Ti5Ge3O (P63/mcm)

The starting structure is a guess, made by putting other elements into another crystal's structure, and relaxing or resizing it with learned potentials.

Method
r2SCAN: meta-GGA DFT (VASP), gave the structure
PBEsol: plane-wave DFT (GPAW), relaxed for itself
MACE-MPA-0: machine-learned potential, relaxed for itself
LDA: plane-wave DFT (VASP), at the r2SCAN geometry

Computing times, on virtual CPUs of a shared Intel Xeon server
Method | k-points | One run
r2SCAN (VASP) | 5×5×6 | not given
r2SCAN (GPAW) | 5×5×6 | 40 min on 8 CPUs
PBEsol (GPAW) | 5×5×6 | 6.1 min on 8 CPUs
LDA (VASP) | 5×5×6 | not given
MACE-MPA-0 | n/a | under 1 s on 1 CPU
One run is the wall time to compute the 18-atom cell from scratch, at fixed geometry with those k-points, plus any analysis of its bands, orbitals and charges, which differs between methods.

The density of states is a broadened average over interpolated bands, and can be 20% or more from the value at the Fermi level itself.

Structure
The crystal is hexagonal (P63/mcm). Its primitive cell in extended XYZ format, in Å:
18
Lattice="7.5044 0 0 -3.7522 6.499 0 0 0 5.2198" pbc="T T T"
O 0 0 0
O 0 0 2.61
Ti 0 4.333 0
Ti 3.752 2.166 0
Ti 3.752 2.166 2.61
Ti 0 4.333 2.61
Ti 1.772 0 1.305
Ti 5.733 0 3.915
Ti 0.886 1.534 3.915
Ti 2.866 4.965 1.305
Ti -0.886 1.534 1.305
Ti -2.866 4.965 3.915
Ge 4.471 0 1.305
Ge 3.033 0 3.915
Ge 2.236 3.872 3.915
Ge 1.517 2.627 1.305
Ge -2.236 3.872 1.305
Ge -1.517 2.627 3.915

Properties
Formation energy (eV/atom): r2SCAN gives −1.270, PBEsol gives −1.263, MACE-MPA-0 gives −1.171
Volume per atom (Å³): r2SCAN gives 14.14, PBEsol gives 13.85, MACE-MPA-0 gives 14.46
Bulk modulus (GPa): MACE-MPA-0 gives 167
Density of states within 0.4 eV of E_F (states/eV per atom): r2SCAN gives 0.53, PBEsol gives 0.57, LDA gives 0.59

It has no band gap in r2SCAN, and the states at the Fermi level are mainly Ti d.

Stability
At 0 K, MACE-MPA-0 finds no imaginary vibration in a supercell of 36 atoms.